Relaxed structures: ScHSSe

Biaxial strain was applied to ScHSSe in the (010) plane. Positive strain is tensile. Indices refer to the conventional cell of the ordered crystal (Cmc21). The atoms and the rest of the lattice relaxed, so that the only stress is the imposed one.

ScHSSe (Cmc21), unstable to distortion according to a learned potential, relaxed in rev-vdW-DF2 (VASP):
{"group": "Cmc2_1", "cell": {"a": 3.808, "b": 17.773, "c": 5.07}, "sites": [["H", "4a", 0, 0.4373, 0.7448], ["S", "4a", 0, 0.2037, 0.5005], ["Sc", "4a", 0, 0.1952, 0.0022], ["Se", "4a", 0, 0.4135, 0.4627]]}

ScHSSe (Cmc21), unstable to distortion according to a learned potential, relaxed in r2SCAN+rVV10 (VASP):
{"group": "Cmc2_1", "cell": {"a": 3.821, "b": 17.898, "c": 5.079}, "sites": [["H", "4a", 0, 0.4338, 0.7529], ["S", "4a", 0, 0.205, 0.002], ["Sc", "4a", 0, 0.1946, 0.5012], ["Se", "4a", 0, 0.413, 0.0335]]}

ScHSSe (Cmc21), +1% biaxial strain in the (010) plane, relaxed in r2SCAN+D3(BJ) (VASP):
{"group": "Cmc2_1", "cell": {"a": 3.852, "b": 17.649, "c": 5.125}, "sites": [["H", "4a", 0, 0.4352, 0.7446], ["S", "4a", 0, 0.2045, 0.4986], ["Sc", "4a", 0, 0.1947, 0.9997], ["Se", "4a", 0, 0.4137, 0.4674]]}

ScHSSe (Cmc21), +1% biaxial strain in the (010) plane, relaxed in rev-vdW-DF2 (VASP):
{"group": "Cmc2_1", "cell": {"a": 3.846, "b": 17.622, "c": 5.12}, "sites": [["H", "4a", 0, 0.4382, 0.7424], ["S", "4a", 0, 0.2035, 0.5011], ["Sc", "4a", 0, 0.1954, 0.0032], ["Se", "4a", 0, 0.4136, 0.4636]]}

ScHSSe (Cmc21), +1% biaxial strain in the (010) plane, relaxed in r2SCAN+rVV10 (VASP):
{"group": "Cmc2_1", "cell": {"a": 3.859, "b": 17.744, "c": 5.13}, "sites": [["H", "4a", 0, 0.4344, 0.7448], ["S", "4a", 0, 0.2048, 0.4985], ["Sc", "4a", 0, 0.1949, 0.9996], ["Se", "4a", 0, 0.4131, 0.4674]]}

ScHSSe (Cmc21), +2% biaxial strain in the (010) plane, relaxed in r2SCAN+D3(BJ) (VASP):
{"group": "Cmc2_1", "cell": {"a": 3.89, "b": 17.497, "c": 5.175}, "sites": [["H", "4a", 0, 0.4359, 0.7425], ["S", "4a", 0, 0.2043, 0.4991], ["Sc", "4a", 0, 0.195, 0.0004], ["Se", "4a", 0, 0.4138, 0.4683]]}

ScHSSe (Cmc21), +2% biaxial strain in the (010) plane, relaxed in rev-vdW-DF2 (VASP):
{"group": "Cmc2_1", "cell": {"a": 3.884, "b": 17.463, "c": 5.171}, "sites": [["H", "4a", 0, 0.4393, 0.7401], ["S", "4a", 0, 0.2034, 0.5015], ["Sc", "4a", 0, 0.1956, 0.0041], ["Se", "4a", 0, 0.4138, 0.4646]]}

ScHSSe (Cmc21), +2% biaxial strain in the (010) plane, relaxed in r2SCAN+rVV10 (VASP):
{"group": "Cmc2_1", "cell": {"a": 3.897, "b": 17.595, "c": 5.18}, "sites": [["H", "4a", 0, 0.4351, 0.7424], ["S", "4a", 0, 0.2046, 0.4992], ["Sc", "4a", 0, 0.1952, 0.0006], ["Se", "4a", 0, 0.4131, 0.4681]]}

ScHSSe (Cmc21), +3% biaxial strain in the (010) plane, relaxed in r2SCAN+D3(BJ) (VASP):
{"group": "Cmc2_1", "cell": {"a": 3.928, "b": 17.343, "c": 5.226}, "sites": [["H", "4a", 0, 0.437, 0.7599], ["S", "4a", 0, 0.2042, 0.0004], ["Sc", "4a", 0, 0.1952, 0.4987], ["Se", "4a", 0, 0.414, 0.0308]]}

ScHSSe (Cmc21), +3% biaxial strain in the (010) plane, relaxed in rev-vdW-DF2 (VASP):
{"group": "Cmc2_1", "cell": {"a": 3.922, "b": 17.301, "c": 5.222}, "sites": [["H", "4a", 0, 0.4408, 0.7373], ["S", "4a", 0, 0.2033, 0.5021], ["Sc", "4a", 0, 0.1958, 0.0055], ["Se", "4a", 0, 0.414, 0.4655]]}

ScHSSe (Cmc21), +3% biaxial strain in the (010) plane, relaxed in r2SCAN+rVV10 (VASP):
{"group": "Cmc2_1", "cell": {"a": 3.935, "b": 17.448, "c": 5.231}, "sites": [["H", "4a", 0, 0.4358, 0.7594], ["S", "4a", 0, 0.2044, 0.0006], ["Sc", "4a", 0, 0.1956, 0.499], ["Se", "4a", 0, 0.4132, 0.0307]]}

ScHSSe (Cmc21), +3% biaxial strain in the (010) plane, other dimensions held, relaxed in r2SCAN+D3(BJ) (VASP):
{"group": "Cmc2_1", "cell": {"a": 3.928, "b": 17.803, "c": 5.226}, "sites": [["H", "4a", 0, 0.4326, 0.7591], ["S", "4a", 0, 0.2059, 0.0006], ["Sc", "4a", 0, 0.1959, 0.4993], ["Se", "4a", 0, 0.4111, 0.0308]]}

ScHSSe (Cmc21), +3% biaxial strain in the (010) plane, other dimensions held, relaxed in rev-vdW-DF2 (VASP):
{"group": "Cmc2_1", "cell": {"a": 3.922, "b": 17.772, "c": 5.222}, "sites": [["H", "4a", 0, 0.4355, 0.7389], ["S", "4a", 0, 0.205, 0.5016], ["Sc", "4a", 0, 0.1965, 0.0044], ["Se", "4a", 0, 0.4111, 0.4655]]}

ScHSSe (Cmc21), +3% biaxial strain in the (010) plane, other dimensions held, relaxed in r2SCAN+rVV10 (VASP):
{"group": "Cmc2_1", "cell": {"a": 3.935, "b": 17.899, "c": 5.231}, "sites": [["H", "4a", 0, 0.4319, 0.7592], ["S", "4a", 0, 0.2061, 0.0004], ["Sc", "4a", 0, 0.1962, 0.4991], ["Se", "4a", 0, 0.4103, 0.0309]]}
